Relaxed structures from a DFT study of a neutral Ge atom on Si's site in H-covered Si(001)-2×1

They can include metastable forms and reference structures, such as a clean host or a free molecule. Learned potentials proposed many of the starting structures, and made any amorphous part.

A slab (GeH48Si223), relaxed in r2SCAN+rVV10 with the first 64 atoms held:
272
Lattice="15.3748 0 0 0 15.3748 0 0 0 32.5" pbc="T T F"
H 1.133 1.922 6
H 2.711 1.922 6
H 4.977 1.922 6
H 6.554 1.922 6
H 8.82 1.922 6
H 10.398 1.922 6
H 12.664 1.922 6
H 14.242 1.922 6
H 1.133 5.766 6
H 2.711 5.766 6
H 4.977 5.766 6
H 6.554 5.766 6
H 8.82 5.766 6
H 10.398 5.766 6
H 12.664 5.766 6
H 14.242 5.766 6
H 1.133 9.609 6
H 2.711 9.609 6
H 4.977 9.609 6
H 6.554 9.609 6
H 8.82 9.609 6
H 10.398 9.609 6
H 12.664 9.609 6
H 14.242 9.609 6
H 1.133 13.453 6
H 2.711 13.453 6
H 4.977 13.453 6
H 6.554 13.453 6
H 8.82 13.453 6
H 10.398 13.453 6
H 12.664 13.453 6
H 14.242 13.453 6
Si 0 1.922 6.968
Si 3.844 1.922 6.968
Si 7.687 1.922 6.968
Si 11.531 1.922 6.968
Si 0 5.766 6.968
Si 3.844 5.766 6.968
Si 7.687 5.766 6.968
Si 11.531 5.766 6.968
Si 0 9.609 6.968
Si 3.844 9.609 6.968
Si 7.687 9.609 6.968
Si 11.531 9.609 6.968
Si 0 13.453 6.968
Si 3.844 13.453 6.968
Si 7.687 13.453 6.968
Si 11.531 13.453 6.968
Si 0 0 8.327
Si 3.844 0 8.327
Si 7.687 0 8.327
Si 11.531 0 8.327
Si 0 3.844 8.327
Si 3.844 3.844 8.327
Si 7.687 3.844 8.327
Si 11.531 3.844 8.327
Si 0 7.687 8.327
Si 3.844 7.687 8.327
Si 7.687 7.687 8.327
Si 11.531 7.687 8.327
Si 0 11.531 8.327
Si 3.844 11.531 8.327
Si 7.687 11.531 8.327
Si 11.531 11.531 8.327
Si 1.922 0 9.681
Si 5.766 0 9.688
Si 9.609 0 9.681
Si 13.453 0 9.688
Si 1.922 3.844 9.681
Si 5.766 3.844 9.688
Si 9.609 3.844 9.681
Si 13.453 3.844 9.688
Si 1.922 7.687 9.681
Si 5.766 7.687 9.688
Si 9.609 7.687 9.681
Si 13.453 7.687 9.688
Si 1.922 11.531 9.681
Si 5.765 11.531 9.688
Si 9.609 11.531 9.681
Si 13.453 11.531 9.688
Si 1.922 1.922 11.037
Si 5.766 1.922 11.049
Si 9.609 1.922 11.037
Si 13.453 1.922 11.049
Si 1.922 5.766 11.037
Si 5.766 5.766 11.049
Si 9.609 5.766 11.037
Si 13.453 5.766 11.049
Si 1.922 9.609 11.037
Si 5.766 9.609 11.049
Si 9.609 9.609 11.037
Si 13.453 9.609 11.049
Si 1.922 13.453 11.035
Si 5.765 13.453 11.049
Si 9.609 13.453 11.036
Si 13.453 13.453 11.049
Si 0.007 1.922 12.402
Si 3.837 1.922 12.402
Si 7.694 1.922 12.402
Si 11.524 1.922 12.402
Si 0.007 5.765 12.401
Si 3.837 5.766 12.401
Si 7.695 5.765 12.402
Si 11.524 5.766 12.402
Si 0.007 9.609 12.402
Si 3.836 9.609 12.402
Si 7.694 9.609 12.401
Si 11.524 9.609 12.401
Si 0.008 13.453 12.4
Si 3.836 13.453 12.401
Si 7.694 13.453 12.401
Si 11.524 13.453 12.401
Si 0.012 -0.001 13.76
Si 3.832 0 13.76
Si 7.698 0 13.76
Si 11.52 0 13.76
Si 0.011 3.844 13.761
Si 3.833 3.844 13.761
Si 7.698 3.844 13.761
Si 11.52 3.844 13.761
Si 0.011 7.687 13.761
Si 3.833 7.687 13.761
Si 7.698 7.687 13.761
Si 11.52 7.688 13.761
Si 0.012 11.531 13.76
Si 3.832 11.532 13.76
Si 7.698 11.531 13.76
Si 11.52 11.532 13.76
Si 1.922 0.001 15.144
Si 5.764 -0.001 15.095
Si 9.609 0 15.142
Si 13.454 -0.001 15.095
Si 1.922 3.844 15.144
Si 5.766 3.844 15.097
Si 9.609 3.844 15.143
Si 13.453 3.844 15.097
Si 1.922 7.687 15.144
Si 5.766 7.687 15.097
Si 9.609 7.688 15.143
Si 13.453 7.687 15.097
Si 1.922 11.531 15.144
Si 5.764 11.532 15.095
Si 9.609 11.531 15.142
Si 13.454 11.532 15.095
Si 5.764 1.92 16.444
Si 13.455 1.92 16.444
Si 5.766 5.766 16.447
Si 13.453 5.766 16.447
Si 5.764 9.611 16.444
Si 13.455 9.611 16.444
Si 5.765 13.453 16.446
Si 13.454 13.453 16.446
Si 1.922 1.923 16.513
Si 9.609 1.921 16.511
Si 1.922 5.766 16.513
Si 9.609 5.766 16.511
Si 1.922 9.608 16.513
Si 9.609 9.61 16.511
Si 1.922 13.453 16.512
Si 9.609 13.453 16.512
Si 3.879 1.923 17.839
Si 7.65 1.919 17.834
Si 11.569 1.919 17.834
Si 15.34 1.923 17.839
Si 3.879 5.765 17.839
Si 7.654 5.766 17.839
Si 11.565 5.766 17.839
Si 15.34 5.766 17.839
Si 3.879 9.609 17.839
Si 7.65 9.612 17.834
Si 11.568 9.612 17.834
Si 15.34 9.609 17.839
Si 3.878 13.453 17.838
Si 7.652 13.453 17.837
Si 11.566 13.453 17.837
Si 15.34 13.453 17.838
Si 3.893 0 19.198
Si 7.638 0 19.197
Si 11.581 0 19.197
Si 15.326 0 19.198
Si 3.894 3.844 19.2
Si 7.635 3.84 19.193
Si 11.584 3.84 19.193
Si 15.324 3.844 19.2
Si 3.894 7.687 19.2
Si 7.635 7.692 19.193
Si 11.584 7.691 19.193
Si 15.324 7.687 19.2
Si 3.893 11.531 19.198
Si 7.638 11.532 19.197
Si 11.581 11.532 19.197
Si 15.326 11.531 19.198
Si 9.609 3.817 20.437
Si 9.609 7.715 20.437
Si 1.922 0 20.455
Si 1.922 3.844 20.455
Si 1.922 7.688 20.455
Si 1.922 11.531 20.455
Si 9.609 11.535 20.454
Si 9.609 15.371 20.454
Si 5.766 0 20.654
Si 13.453 0 20.654
Si 5.768 3.845 20.658
Si 13.451 3.845 20.658
Si 5.768 7.687 20.659
Si 13.451 7.687 20.658
Si 5.766 11.531 20.655
Si 13.453 11.531 20.654
Si 1.922 1.922 21.777
Si 9.609 1.914 21.777
Si 1.922 5.766 21.776
Ge 9.61 5.766 21.778
Si 1.922 9.609 21.777
Si 9.609 9.617 21.777
Si 1.922 13.453 21.776
Si 9.609 13.453 21.776
Si 5.766 1.921 22.052
Si 13.453 1.921 22.052
Si 5.765 5.766 22.06
Si 13.454 5.766 22.06
Si 5.766 9.61 22.052
Si 13.453 9.61 22.052
Si 5.766 13.453 22.051
Si 13.453 13.453 22.051
Si 0.113 1.922 23.28
Si 3.731 1.922 23.28
Si 7.801 1.922 23.28
Si 11.418 1.922 23.28
Si 0.117 5.765 23.28
Si 3.727 5.766 23.28
Si 7.78 5.765 23.319
Si 11.439 5.766 23.319
Si 0.114 9.61 23.28
Si 3.731 9.609 23.28
Si 7.801 9.609 23.28
Si 11.417 9.61 23.28
Si 0.114 13.453 23.279
Si 3.731 13.453 23.279
Si 7.801 13.453 23.279
Si 11.418 13.453 23.279
Si 0.719 0 24.5
Si 3.125 0 24.5
Si 8.407 -0.001 24.5
Si 10.812 -0.001 24.5
Si 0.719 3.843 24.501
Si 3.125 3.844 24.501
Si 8.405 3.837 24.515
Si 10.814 3.837 24.515
Si 0.719 7.688 24.501
Si 3.124 7.688 24.501
Si 8.405 7.694 24.515
Si 10.814 7.695 24.515
Si 0.719 11.532 24.5
Si 3.125 11.531 24.5
Si 8.407 11.532 24.5
Si 10.812 11.532 24.5
H 0.182 0 25.893
H 3.662 -0.001 25.893
H 7.867 -0.001 25.892
H 11.352 -0.001 25.892
H 0.18 3.843 25.893
H 3.663 3.844 25.893
H 7.875 3.809 25.91
H 11.344 3.81 25.91
H 0.179 7.688 25.892
H 3.662 7.688 25.894
H 7.874 7.72 25.91
H 11.343 7.721 25.911
H 0.182 11.532 25.893
H 3.662 11.532 25.893
H 7.868 11.531 25.892
H 11.349 11.532 25.893

A slab (GeH48Si223), relaxed in r2SCAN+rVV10 with the first 64 atoms held:
272
Lattice="15.3748 0 0 0 15.3748 0 0 0 32.5" pbc="T T F"
H 1.133 1.922 6
H 2.711 1.922 6
H 4.977 1.922 6
H 6.554 1.922 6
H 8.82 1.922 6
H 10.398 1.922 6
H 12.664 1.922 6
H 14.242 1.922 6
H 1.133 5.766 6
H 2.711 5.766 6
H 4.977 5.766 6
H 6.554 5.766 6
H 8.82 5.766 6
H 10.398 5.766 6
H 12.664 5.766 6
H 14.242 5.766 6
H 1.133 9.609 6
H 2.711 9.609 6
H 4.977 9.609 6
H 6.554 9.609 6
H 8.82 9.609 6
H 10.398 9.609 6
H 12.664 9.609 6
H 14.242 9.609 6
H 1.133 13.453 6
H 2.711 13.453 6
H 4.977 13.453 6
H 6.554 13.453 6
H 8.82 13.453 6
H 10.398 13.453 6
H 12.664 13.453 6
H 14.242 13.453 6
Si 0 1.922 6.968
Si 3.844 1.922 6.968
Si 7.687 1.922 6.968
Si 11.531 1.922 6.968
Si 0 5.766 6.968
Si 3.844 5.766 6.968
Si 7.687 5.766 6.968
Si 11.531 5.766 6.968
Si 0 9.609 6.968
Si 3.844 9.609 6.968
Si 7.687 9.609 6.968
Si 11.531 9.609 6.968
Si 0 13.453 6.968
Si 3.844 13.453 6.968
Si 7.687 13.453 6.968
Si 11.531 13.453 6.968
Si 0 0 8.327
Si 3.844 0 8.327
Si 7.687 0 8.327
Si 11.531 0 8.327
Si 0 3.844 8.327
Si 3.844 3.844 8.327
Si 7.687 3.844 8.327
Si 11.531 3.844 8.327
Si 0 7.687 8.327
Si 3.844 7.687 8.327
Si 7.687 7.687 8.327
Si 11.531 7.687 8.327
Si 0 11.531 8.327
Si 3.844 11.531 8.327
Si 7.687 11.531 8.327
Si 11.531 11.531 8.327
Si 1.922 0 9.681
Si 5.766 0 9.687
Si 9.609 0 9.681
Si 13.453 0 9.687
Si 1.922 3.844 9.681
Si 5.766 3.844 9.688
Si 9.609 3.844 9.681
Si 13.453 3.844 9.687
Si 1.922 7.687 9.681
Si 5.766 7.687 9.687
Si 9.609 7.687 9.681
Si 13.453 7.687 9.687
Si 1.922 11.531 9.681
Si 5.766 11.531 9.688
Si 9.609 11.531 9.681
Si 13.453 11.531 9.687
Si 1.922 1.922 11.037
Si 5.766 1.922 11.049
Si 9.609 1.922 11.037
Si 13.453 1.921 11.048
Si 1.922 5.765 11.037
Si 5.766 5.766 11.049
Si 9.609 5.766 11.037
Si 13.453 5.766 11.048
Si 1.922 9.609 11.037
Si 5.766 9.609 11.049
Si 9.609 9.609 11.037
Si 13.453 9.609 11.048
Si 1.922 13.453 11.037
Si 5.766 13.453 11.049
Si 9.609 13.453 11.037
Si 13.453 13.454 11.048
Si 0.007 1.921 12.401
Si 3.837 1.922 12.402
Si 7.694 1.921 12.402
Si 11.525 1.921 12.401
Si 0.007 5.765 12.401
Si 3.837 5.766 12.402
Si 7.694 5.765 12.402
Si 11.524 5.766 12.401
Si 0.007 9.609 12.401
Si 3.837 9.61 12.402
Si 7.694 9.609 12.402
Si 11.524 9.61 12.401
Si 0.007 13.454 12.401
Si 3.837 13.453 12.402
Si 7.694 13.453 12.402
Si 11.525 13.454 12.401
Si 0.011 0 13.761
Si 3.833 0 13.761
Si 7.698 0 13.762
Si 11.52 0 13.761
Si 0.01 3.842 13.759
Si 3.833 3.844 13.761
Si 7.698 3.843 13.761
Si 11.521 3.843 13.759
Si 0.011 7.687 13.76
Si 3.833 7.688 13.761
Si 7.699 7.687 13.761
Si 11.52 7.688 13.76
Si 0.01 11.532 13.759
Si 3.833 11.532 13.761
Si 7.698 11.531 13.761
Si 11.521 11.533 13.759
Si 1.922 0 15.144
Si 5.766 0 15.098
Si 9.609 0 15.144
Si 13.453 0 15.097
Si 1.921 3.842 15.14
Si 5.766 3.844 15.097
Si 9.611 3.842 15.14
Si 13.453 3.843 15.097
Si 1.922 7.687 15.142
Si 5.766 7.687 15.097
Si 9.61 7.687 15.142
Si 13.453 7.687 15.097
Si 1.92 11.533 15.14
Si 5.766 11.531 15.097
Si 9.611 11.533 15.14
Si 13.453 11.531 15.097
Si 5.766 1.922 16.448
Si 13.453 1.922 16.447
Si 5.766 5.766 16.447
Si 13.453 5.765 16.447
Si 5.766 9.609 16.447
Si 13.453 9.609 16.447
Si 5.766 13.453 16.448
Si 13.453 13.453 16.447
Si 1.923 1.922 16.512
Si 9.609 1.922 16.512
Si 1.919 5.763 16.508
Si 9.612 5.763 16.508
Si 1.919 9.612 16.508
Si 9.612 9.612 16.508
Si 1.922 13.453 16.512
Si 9.609 13.453 16.512
Si 3.878 1.922 17.84
Si 7.653 1.922 17.84
Si 11.565 1.922 17.838
Si 15.341 1.922 17.838
Si 3.874 5.762 17.834
Si 7.657 5.762 17.834
Si 11.566 5.765 17.838
Si 15.341 5.766 17.838
Si 3.874 9.613 17.834
Si 7.657 9.613 17.834
Si 11.565 9.609 17.838
Si 15.341 9.609 17.838
Si 3.878 13.453 17.84
Si 7.653 13.453 17.84
Si 11.565 13.453 17.838
Si 15.341 13.453 17.838
Si 3.893 0 19.2
Si 7.638 0 19.2
Si 11.579 0 19.197
Si 15.327 0 19.197
Si 3.893 3.844 19.2
Si 7.639 3.844 19.2
Si 11.58 3.844 19.198
Si 15.326 3.844 19.198
Si 3.867 7.687 19.18
Si 7.664 7.688 19.18
Si 11.583 7.687 19.198
Si 15.323 7.687 19.198
Si 3.893 11.531 19.2
Si 7.639 11.531 19.2
Si 11.58 11.531 19.198
Si 15.326 11.531 19.198
Si 1.922 0 20.456
Si 9.609 0 20.456
Si 1.922 3.844 20.457
Si 9.61 3.844 20.457
Si 1.916 7.687 20.458
Si 9.616 7.688 20.458
Si 1.922 11.531 20.457
Si 9.61 11.532 20.457
Si 5.766 0 20.658
Si 13.453 0 20.652
Si 5.766 3.838 20.659
Si 13.453 3.844 20.654
Ge 5.766 7.688 20.661
Si 13.453 7.688 20.654
Si 5.766 11.537 20.659
Si 13.453 11.531 20.654
Si 1.922 1.922 21.778
Si 9.61 1.922 21.779
Si 1.924 5.764 21.78
Si 9.608 5.764 21.78
Si 1.924 9.611 21.78
Si 9.608 9.611 21.78
Si 1.922 13.453 21.778
Si 9.61 13.453 21.779
Si 13.453 1.921 22.049
Si 13.453 13.454 22.049
Si 5.766 1.919 22.056
Si 5.766 5.737 22.078
Si 13.453 5.766 22.051
Si 5.766 9.638 22.078
Si 13.453 9.609 22.051
Si 5.766 13.456 22.056
Si 0.111 1.921 23.279
Si 3.728 1.922 23.283
Si 7.803 1.922 23.283
Si 11.421 1.921 23.279
Si 0.113 5.765 23.28
Si 3.726 5.76 23.292
Si 7.805 5.759 23.292
Si 11.419 5.765 23.281
Si 0.113 9.61 23.28
Si 3.726 9.616 23.292
Si 7.805 9.615 23.291
Si 11.419 9.61 23.281
Si 0.111 13.454 23.278
Si 3.728 13.453 23.283
Si 7.803 13.453 23.284
Si 11.421 13.454 23.279
Si 0.716 0 24.501
Si 3.121 0 24.502
Si 8.41 0 24.503
Si 10.815 0 24.5
Si 0.711 3.841 24.503
Si 3.115 3.839 24.509
Si 8.416 3.839 24.51
Si 10.82 3.841 24.502
Si 0.718 7.688 24.501
Si 3.124 7.688 24.505
Si 8.407 7.687 24.505
Si 10.813 7.688 24.501
Si 0.711 11.534 24.502
Si 3.115 11.536 24.51
Si 8.416 11.536 24.51
Si 10.82 11.533 24.503
H 0.176 0 25.893
H 3.657 0 25.896
H 7.872 -0.001 25.895
H 11.357 0 25.892
H 0.167 3.84 25.893
H 3.652 3.835 25.903
H 7.88 3.834 25.903
H 11.364 3.841 25.893
H 0.177 7.688 25.893
H 3.657 7.688 25.9
H 7.873 7.686 25.899
H 11.352 7.687 25.894
H 0.168 11.534 25.893
H 3.651 11.541 25.903
H 7.879 11.539 25.903
H 11.363 11.534 25.893

A slab (GeH48Si223), relaxed in r2SCAN+rVV10 with the first 64 atoms held:
272
Lattice="15.3748 0 0 0 15.3748 0 0 0 32.5" pbc="T T F"
H 1.133 1.922 6
H 2.711 1.922 6
H 4.977 1.922 6
H 6.554 1.922 6
H 8.82 1.922 6
H 10.398 1.922 6
H 12.664 1.922 6
H 14.242 1.922 6
H 1.133 5.766 6
H 2.711 5.766 6
H 4.977 5.766 6
H 6.554 5.766 6
H 8.82 5.766 6
H 10.398 5.766 6
H 12.664 5.766 6
H 14.242 5.766 6
H 1.133 9.609 6
H 2.711 9.609 6
H 4.977 9.609 6
H 6.554 9.609 6
H 8.82 9.609 6
H 10.398 9.609 6
H 12.664 9.609 6
H 14.242 9.609 6
H 1.133 13.453 6
H 2.711 13.453 6
H 4.977 13.453 6
H 6.554 13.453 6
H 8.82 13.453 6
H 10.398 13.453 6
H 12.664 13.453 6
H 14.242 13.453 6
Si 0 1.922 6.968
Si 3.844 1.922 6.968
Si 7.687 1.922 6.968
Si 11.531 1.922 6.968
Si 0 5.766 6.968
Si 3.844 5.766 6.968
Si 7.687 5.766 6.968
Si 11.531 5.766 6.968
Si 0 9.609 6.968
Si 3.844 9.609 6.968
Si 7.687 9.609 6.968
Si 11.531 9.609 6.968
Si 0 13.453 6.968
Si 3.844 13.453 6.968
Si 7.687 13.453 6.968
Si 11.531 13.453 6.968
Si 0 0 8.327
Si 3.844 0 8.327
Si 7.687 0 8.327
Si 11.531 0 8.327
Si 0 3.844 8.327
Si 3.844 3.844 8.327
Si 7.687 3.844 8.327
Si 11.531 3.844 8.327
Si 0 7.687 8.327
Si 3.844 7.687 8.327
Si 7.687 7.687 8.327
Si 11.531 7.687 8.327
Si 0 11.531 8.327
Si 3.844 11.531 8.327
Si 7.687 11.531 8.327
Si 11.531 11.531 8.327
Si 1.922 0 9.68
Si 5.766 0 9.688
Si 9.609 0 9.681
Si 13.453 0 9.688
Si 1.922 3.844 9.681
Si 5.766 3.844 9.688
Si 9.609 3.844 9.681
Si 13.453 3.844 9.688
Si 1.922 7.687 9.681
Si 5.766 7.687 9.688
Si 9.609 7.687 9.681
Si 13.453 7.687 9.688
Si 1.922 11.531 9.681
Si 5.766 11.531 9.688
Si 9.609 11.531 9.681
Si 13.453 11.531 9.688
Si 1.922 1.921 11.036
Si 5.766 1.922 11.049
Si 9.609 1.922 11.037
Si 13.453 1.922 11.049
Si 1.922 5.766 11.036
Si 5.766 5.766 11.049
Si 9.609 5.766 11.037
Si 13.453 5.765 11.049
Si 1.922 9.609 11.036
Si 5.766 9.609 11.049
Si 9.609 9.609 11.037
Si 13.453 9.609 11.049
Si 1.922 13.454 11.036
Si 5.766 13.453 11.049
Si 9.609 13.453 11.037
Si 13.453 13.453 11.049
Si 0.008 1.921 12.401
Si 3.836 1.921 12.401
Si 7.695 1.922 12.402
Si 11.524 1.922 12.402
Si 0.007 5.765 12.401
Si 3.836 5.766 12.401
Si 7.695 5.765 12.402
Si 11.524 5.766 12.402
Si 0.007 9.609 12.401
Si 3.836 9.61 12.401
Si 7.695 9.609 12.402
Si 11.524 9.61 12.402
Si 0.008 13.454 12.401
Si 3.836 13.454 12.401
Si 7.695 13.453 12.402
Si 11.524 13.453 12.402
Si 0.011 0 13.761
Si 3.833 0 13.761
Si 7.699 0 13.761
Si 11.52 0 13.761
Si 0.013 3.842 13.759
Si 3.831 3.843 13.759
Si 7.699 3.843 13.761
Si 11.52 3.844 13.761
Si 0.012 7.687 13.76
Si 3.832 7.688 13.76
Si 7.698 7.687 13.761
Si 11.52 7.688 13.761
Si 0.012 11.532 13.759
Si 3.831 11.533 13.759
Si 7.699 11.531 13.761
Si 11.52 11.531 13.761
Si 1.922 0 15.143
Si 5.766 0 15.097
Si 9.609 0 15.144
Si 13.453 0 15.097
Si 1.922 3.843 15.143
Si 5.764 3.842 15.094
Si 9.609 3.844 15.144
Si 13.455 3.842 15.094
Si 1.922 7.687 15.143
Si 5.765 7.687 15.096
Si 9.609 7.687 15.143
Si 13.454 7.687 15.096
Si 1.922 11.531 15.143
Si 5.764 11.533 15.094
Si 9.609 11.531 15.144
Si 13.455 11.533 15.094
Si 5.766 1.922 16.447
Si 13.453 1.922 16.447
Si 5.763 5.763 16.443
Si 13.456 5.763 16.443
Si 5.763 9.612 16.443
Si 13.456 9.612 16.443
Si 5.765 13.453 16.447
Si 13.453 13.453 16.447
Si 1.922 1.922 16.512
Si 9.609 1.922 16.513
Si 1.922 5.765 16.512
Si 9.609 5.767 16.513
Si 1.922 9.609 16.512
Si 9.609 9.608 16.513
Si 1.922 13.453 16.512
Si 9.609 13.453 16.513
Si 3.878 1.922 17.839
Si 7.653 1.923 17.839
Si 11.566 1.922 17.839
Si 15.341 1.922 17.839
Si 3.878 5.765 17.838
Si 7.648 5.763 17.834
Si 11.57 5.762 17.834
Si 15.341 5.765 17.838
Si 3.878 9.61 17.838
Si 7.648 9.613 17.834
Si 11.57 9.612 17.834
Si 15.34 9.61 17.838
Si 3.878 13.453 17.839
Si 7.653 13.453 17.839
Si 11.566 13.452 17.839
Si 15.34 13.453 17.839
Si 3.893 0 19.198
Si 7.638 0 19.198
Si 11.58 0 19.198
Si 15.326 0 19.198
Si 3.893 3.844 19.198
Si 7.638 3.844 19.199
Si 11.581 3.844 19.199
Si 15.326 3.844 19.198
Si 3.891 7.687 19.198
Si 7.611 7.688 19.181
Si 11.608 7.688 19.181
Si 15.328 7.687 19.198
Si 3.893 11.531 19.198
Si 7.638 11.531 19.199
Si 11.58 11.531 19.199
Si 15.326 11.531 19.198
Si 1.922 0 20.456
Si 9.609 0 20.456
Si 1.922 3.844 20.456
Si 9.609 3.837 20.457
Si 1.922 7.687 20.455
Ge 9.609 7.688 20.457
Si 1.922 11.531 20.455
Si 9.609 11.538 20.457
Si 5.766 0 20.656
Si 13.453 0 20.655
Si 5.765 3.843 20.656
Si 13.454 3.843 20.656
Si 5.76 7.687 20.658
Si 13.459 7.688 20.657
Si 5.765 11.532 20.656
Si 13.453 11.532 20.656
Si 1.922 1.922 21.777
Si 9.609 1.918 21.779
Si 9.61 5.739 21.8
Si 1.922 5.766 21.777
Si 1.922 9.609 21.777
Si 9.609 9.636 21.8
Si 1.922 13.453 21.777
Si 9.609 13.457 21.779
Si 5.766 1.922 22.053
Si 13.453 1.922 22.053
Si 5.766 5.764 22.054
Si 13.452 5.764 22.054
Si 5.766 9.611 22.054
Si 13.452 9.611 22.054
Si 5.766 13.453 22.053
Si 13.453 13.453 22.053
Si 0.114 1.922 23.28
Si 3.731 1.922 23.28
Si 7.801 1.921 23.282
Si 11.418 1.921 23.282
Si 0.114 5.765 23.28
Si 3.73 5.766 23.28
Si 7.797 5.759 23.292
Si 11.422 5.759 23.292
Si 0.114 9.61 23.28
Si 3.73 9.61 23.28
Si 7.797 9.615 23.292
Si 11.422 9.616 23.292
Si 0.114 13.453 23.28
Si 3.731 13.453 23.28
Si 7.801 13.453 23.282
Si 11.418 13.453 23.282
Si 0.719 0 24.501
Si 3.125 0 24.5
Si 8.407 0 24.502
Si 10.812 0 24.502
Si 0.719 3.844 24.501
Si 3.125 3.844 24.501
Si 8.406 3.838 24.512
Si 10.813 3.838 24.512
Si 0.719 7.688 24.5
Si 3.124 7.688 24.5
Si 8.406 7.687 24.502
Si 10.812 7.688 24.502
Si 0.719 11.532 24.501
Si 3.125 11.531 24.501
Si 8.405 11.537 24.512
Si 10.813 11.537 24.512
H 0.181 0.001 25.894
H 3.662 0 25.894
H 7.867 -0.001 25.894
H 11.352 0 25.894
H 0.181 3.843 25.894
H 3.663 3.844 25.893
H 7.87 3.825 25.905
H 11.35 3.826 25.905
H 0.179 7.688 25.892
H 3.661 7.688 25.894
H 7.872 7.686 25.897
H 11.345 7.687 25.897
H 0.182 11.531 25.894
H 3.662 11.532 25.894
H 7.868 11.548 25.905
H 11.349 11.549 25.906
